Relaxed structures: P-43m Cu3VSe4(100) on Fd-3m Si(100)

2 cells of Cu3VSe4(100) on 4 of Si(100), with [01-1] along [011]; the film is strained by −2.1% and −2.1% in the plane and +1.3% along its normal. The learned potential PET-MAD placed the film on the substrate, for up to three pairs of terminations. DFT then relaxed up to 6 Å on each side of the interface, with the rest of the substrate held and the rest of the film rigid, and the same atoms of each slab alone.

The interface (24 Cu, 8 H, 32 Se, 68 Si and 8 V atoms), relaxed in r2SCAN+rVV10:
140
Lattice="7.6806 0 0 0 7.6806 0 0 0 60.48" pbc="T T F"
H 1.923 1.66 7.261
H 5.763 1.66 7.261
H 1.923 5.5 7.261
H 5.763 5.5 7.261
H 1.915 3.691 8.411
H 5.755 3.691 8.411
H 1.915 7.531 8.411
H 5.755 7.531 8.411
Si 1.92 2.223 8.635
Si 5.76 2.223 8.635
Si 1.92 6.063 8.635
Si 5.76 6.063 8.635
Si 3.839 1.895 9.926
Si 7.679 1.895 9.926
Si 3.839 5.736 9.926
Si 7.679 5.736 9.926
Si 0 3.818 11.283
Si 3.841 3.818 11.283
Si 0 7.658 11.283
Si 3.841 7.658 11.283
Si 1.92 0.002 12.639
Si 5.76 0.002 12.639
Si 1.92 3.842 12.639
Si 5.76 3.842 12.639
Si 1.92 1.92 13.993
Si 5.76 1.92 13.993
Si 1.92 5.76 13.993
Si 5.76 5.76 13.993
Si 0 1.92 15.351
Si 3.84 1.92 15.351
Si 0 5.76 15.351
Si 3.84 5.76 15.351
Si 0 0 16.709
Si 3.84 0 16.709
Si 0 3.84 16.709
Si 3.84 3.84 16.709
Si 1.92 0 18.066
Si 5.76 0 18.066
Si 1.92 3.84 18.066
Si 5.76 3.84 18.066
Si 1.92 1.92 19.424
Si 5.76 1.92 19.424
Si 1.92 5.76 19.424
Si 5.76 5.76 19.424
Si 0 1.92 20.782
Si 3.84 1.92 20.782
Si 0 5.76 20.782
Si 3.84 5.76 20.782
Si 0 0 22.14
Si 3.84 0 22.14
Si 0 3.84 22.14
Si 3.84 3.84 22.14
Si 1.92 0 23.497
Si 5.76 0 23.497
Si 1.92 3.84 23.497
Si 5.76 3.84 23.497
Si 1.92 1.92 24.855
Si 5.76 1.92 24.855
Si 1.92 5.76 24.855
Si 5.76 5.76 24.855
Si 3.844 1.913 26.16
Si 3.844 5.764 26.16
Si 7.675 1.92 26.272
Si 7.675 5.757 26.271
Si 3.906 3.838 27.469
Si 3.823 7.678 27.491
Si 7.661 3.839 27.679
Si 7.648 7.678 27.676
Si 2.034 3.838 28.848
Si 5.685 3.837 29.017
Si 1.963 7.677 28.954
Si 5.651 7.678 28.957
Si 2.666 1.903 30.108
Si 2.665 5.771 30.11
Si 5.048 1.895 30.201
Si 5.047 5.779 30.2
Cu 1.869 3.835 31.299
Se 5.605 1.916 32.538
Se 5.605 5.749 32.536
Se 1.797 1.859 32.592
Se 1.797 5.808 32.595
Cu 3.726 1.93 33.99
Cu 7.511 1.921 34.013
V 1.732 3.832 34.035
Cu 3.727 5.732 33.991
Cu 7.51 5.742 34.013
V 5.643 7.672 33.992
Se 3.632 3.831 35.392
Se 7.493 3.832 35.378
Se 3.741 7.672 35.365
Se 7.557 7.671 35.354
Cu 1.719 3.831 36.81
Cu 5.644 7.671 36.798
Se 1.762 1.933 38.218
Se 5.614 1.889 38.219
Se 1.773 5.729 38.219
Se 5.602 5.773 38.218
Cu 3.687 1.911 39.598
Cu 7.529 1.909 39.613
V 1.766 3.831 39.604
Cu 3.688 5.749 39.613
Cu 7.527 5.751 39.598
V 5.606 7.672 39.604
Se 3.666 3.824 40.989
Se 7.549 3.835 40.991
Se 3.709 7.675 40.991
Se 7.506 7.664 40.989
Cu 1.767 3.83 42.413
Cu 5.608 7.67 42.413
Se 1.762 1.933 43.838
Se 5.614 1.889 43.839
Se 1.773 5.729 43.839
Se 5.602 5.773 43.838
Cu 3.687 1.911 45.218
Cu 7.529 1.909 45.233
V 1.766 3.831 45.224
Cu 3.688 5.749 45.233
Cu 7.527 5.751 45.218
V 5.606 7.672 45.224
Se 3.666 3.824 46.61
Se 7.549 3.835 46.611
Se 3.709 7.675 46.611
Se 7.506 7.664 46.61
Cu 1.767 3.83 48.033
Cu 5.608 7.67 48.033
Se 5.607 1.897 49.44
Se 5.602 5.767 49.442
Se 1.764 1.929 49.469
Se 1.763 5.735 49.464
Cu 3.708 1.96 50.845
Cu 3.701 5.711 50.849
Cu 7.505 5.708 50.844
V 5.602 7.674 50.78
Cu 7.505 1.958 50.851
V 1.762 3.834 50.865
Se 3.651 7.677 52.201
Se 7.556 7.67 52.197
Se 3.585 3.832 52.271
Se 7.62 3.833 52.274
Cu 5.604 7.658 53.35

The strained slab of P-43m Cu3VSe4(100) alone (24 Cu, 32 Se and 8 V atoms), relaxed in r2SCAN+rVV10:
64
Lattice="7.6806 0 0 0 7.6806 0 0 0 35.84" pbc="T T F"
Cu 1.735 3.827 6.999
Se 5.591 1.814 8.069
Se 1.749 1.869 8.14
Se 1.746 5.783 8.141
Se 5.588 5.837 8.07
Cu 3.715 1.93 9.489
Cu 7.468 1.925 9.491
V 1.748 3.826 9.549
Cu 3.711 5.726 9.49
Cu 7.463 5.724 9.491
V 5.588 7.666 9.469
Se 3.659 3.827 10.894
Se 7.517 3.824 10.893
Se 3.675 7.669 10.866
Se 7.499 7.665 10.869
Cu 1.746 3.829 12.306
Cu 5.585 7.669 12.285
Se 1.739 1.931 13.718
Se 5.59 1.886 13.718
Se 1.75 5.726 13.718
Se 5.579 5.771 13.718
Cu 3.663 1.908 15.098
Cu 7.505 1.907 15.112
V 1.742 3.829 15.103
Cu 3.665 5.747 15.112
Cu 7.503 5.748 15.098
V 5.583 7.669 15.103
Se 3.642 3.821 16.489
Se 7.525 3.833 16.49
Se 3.685 7.673 16.49
Se 7.482 7.661 16.489
Cu 1.744 3.827 17.912
Cu 5.584 7.668 17.912
Se 1.739 1.931 19.338
Se 5.59 1.886 19.338
Se 1.75 5.726 19.338
Se 5.579 5.771 19.338
Cu 3.663 1.908 20.718
Cu 7.505 1.907 20.732
V 1.742 3.829 20.723
Cu 3.665 5.747 20.732
Cu 7.503 5.748 20.718
V 5.583 7.669 20.723
Se 3.642 3.821 22.109
Se 7.525 3.833 22.11
Se 3.685 7.673 22.11
Se 7.482 7.661 22.109
Cu 1.744 3.827 23.532
Cu 5.584 7.668 23.532
Se 5.583 1.894 24.939
Se 5.579 5.765 24.941
Se 1.741 1.926 24.968
Se 1.74 5.733 24.964
Cu 3.684 1.958 26.344
Cu 3.678 5.709 26.348
Cu 7.482 5.705 26.344
V 5.579 7.671 26.279
Cu 7.481 1.956 26.351
V 1.739 3.831 26.365
Se 3.628 7.674 27.7
Se 7.532 7.668 27.697
Se 3.562 3.83 27.771
Se 7.597 3.831 27.773
Cu 5.581 7.656 28.849
